Relaxed structures: Cd0.4375Mg0.5625S0.25Te0.75/ZnTe on ZnTe(001)

Each layer is strained to the substrate's lattice, and an alloy is one quasirandom cell.

Bulk Cd0.4375Mg0.5625S0.25Te0.75, strained in its (001) plane (7 Cd, 9 Mg, 4 S and 12 Te atoms), relaxed in r2SCAN+rVV10:
32
Lattice="8.6083 0 0 0 8.6083 0 0 0 13.1048" pbc="T T T"
Cd 4.282 4.174 0.585
Mg 4.116 0.18 0.76
Cd 0.021 4.315 0.763
Cd 0.165 8.572 0.927
Te 6.408 4.332 2.433
S 2.264 8.587 2.392
Te 6.385 8.59 2.392
Te 2.21 4.328 2.451
Mg 2.19 6.669 3.935
Cd 2.186 1.999 3.967
Cd 6.463 2.144 4.168
Mg 6.426 6.483 4.176
Te 0.093 2.083 5.814
Te 0.082 6.523 5.756
Te 4.219 6.463 5.802
Te 4.242 2.136 5.85
Cd 0.156 4.308 7.498
Mg 4.111 4.31 7.525
Mg 4.119 8.594 7.536
Mg 0.186 8.602 7.589
Te 6.434 0.062 9.023
S 2.178 8.57 9.034
S 2.217 4.302 9.069
Te 6.413 4.257 9.076
Mg 2.181 6.437 10.329
Cd 2.276 2.131 10.518
Mg 6.432 6.493 10.655
Mg 6.254 2.122 10.841
Te 0.046 2.091 12.21
S 4.241 2.058 12.235
Te 0.1 6.492 12.151
Te 4.202 6.545 12.214

A superlattice of the two layers (12 Cd, 12 Mg, 5 S, 43 Te and 24 Zn atoms), relaxed in r2SCAN:
96
Lattice="8.6083 0 0 0 8.6083 0 0 0 37.9152" pbc="T T T"
Cd 4.319 4.305 0.722
Cd 8.582 4.298 0.746
Cd 0.108 8.586 0.897
Mg 4.113 8.596 0.93
S 2.18 8.563 2.43
Te 6.449 4.347 2.53
Te 2.15 4.364 2.466
Te 6.405 8.558 2.479
Cd 2.169 2.02 3.963
Mg 2.145 6.67 3.983
Cd 6.451 2.135 4.218
Mg 6.461 6.473 4.264
Te 0.094 2.076 5.841
Te 0.09 6.527 5.835
Te 4.206 6.461 5.801
Te 4.213 2.13 5.862
Cd 0.139 4.291 7.53
Mg 4.102 4.315 7.509
Mg 4.118 8.579 7.528
Mg 0.195 0.006 7.622
Te 6.427 0.054 9.014
S 2.193 8.579 9.026
S 2.223 4.317 9.057
Te 6.384 4.256 9.08
Mg 2.199 6.45 10.294
Cd 2.273 2.146 10.483
Mg 6.44 6.492 10.65
Mg 6.234 2.11 10.82
Te 0.122 6.501 12.102
Te 0.038 2.103 12.156
S 4.223 2.069 12.198
Te 4.199 6.566 12.177
Cd 4.255 4.19 13.632
Mg 4.076 0.2 13.808
Cd 0.05 4.324 13.811
Cd 0.169 8.585 13.97
Te 6.409 4.332 15.428
Te 6.367 8.594 15.382
S 2.252 0.008 15.457
Te 2.214 4.339 15.532
Mg 2.214 6.695 16.978
Cd 2.172 2.011 17.063
Cd 6.466 2.141 17.142
Mg 6.438 6.483 17.13
Te 0.061 6.487 18.733
Te 4.278 6.488 18.805
Te 0.038 2.131 18.856
Te 4.294 2.129 18.88
Zn 0.034 4.343 20.29
Zn 4.279 4.331 20.32
Zn 0.021 8.574 20.34
Zn 4.329 8.586 20.379
Te 6.469 4.321 21.8
Te 2.149 4.319 21.853
Te 2.162 8.599 21.866
Te 6.486 8.599 21.86
Zn 6.466 2.168 23.337
Zn 2.153 2.155 23.357
Zn 6.464 6.446 23.362
Zn 2.155 6.457 23.383
Te 0.002 2.157 24.87
Te 4.316 2.157 24.859
Te 0.001 6.452 24.887
Te 4.316 6.453 24.881
Zn 0.005 0.005 26.388
Zn 4.317 0.007 26.383
Zn 0.009 4.299 26.395
Zn 4.317 4.298 26.388
Te 2.16 0.001 27.901
Te 6.463 0.001 27.903
Te 2.163 4.3 27.899
Te 6.464 4.3 27.902
Zn 2.153 2.153 29.417
Zn 6.46 2.151 29.415
Zn 2.156 6.452 29.414
Zn 6.459 6.454 29.412
Te 4.31 2.149 30.926
Te 0 2.153 30.932
Te 0 6.439 30.929
Te 4.31 6.44 30.929
Zn 0.008 8.598 32.428
Zn 4.303 8.6 32.428
Zn 4.324 4.288 32.454
Zn 8.594 4.295 32.466
Te 2.155 8.607 33.937
Te 6.458 8.598 33.931
Te 2.16 4.297 33.955
Te 6.452 4.287 34.01
Zn 2.16 2.148 35.463
Zn 6.448 2.099 35.498
Zn 2.163 6.453 35.453
Zn 6.446 6.48 35.485
Te 0.015 2.096 36.976
Te 4.286 2.061 37.009
Te 0.013 6.486 36.953
Te 4.289 6.543 36.988
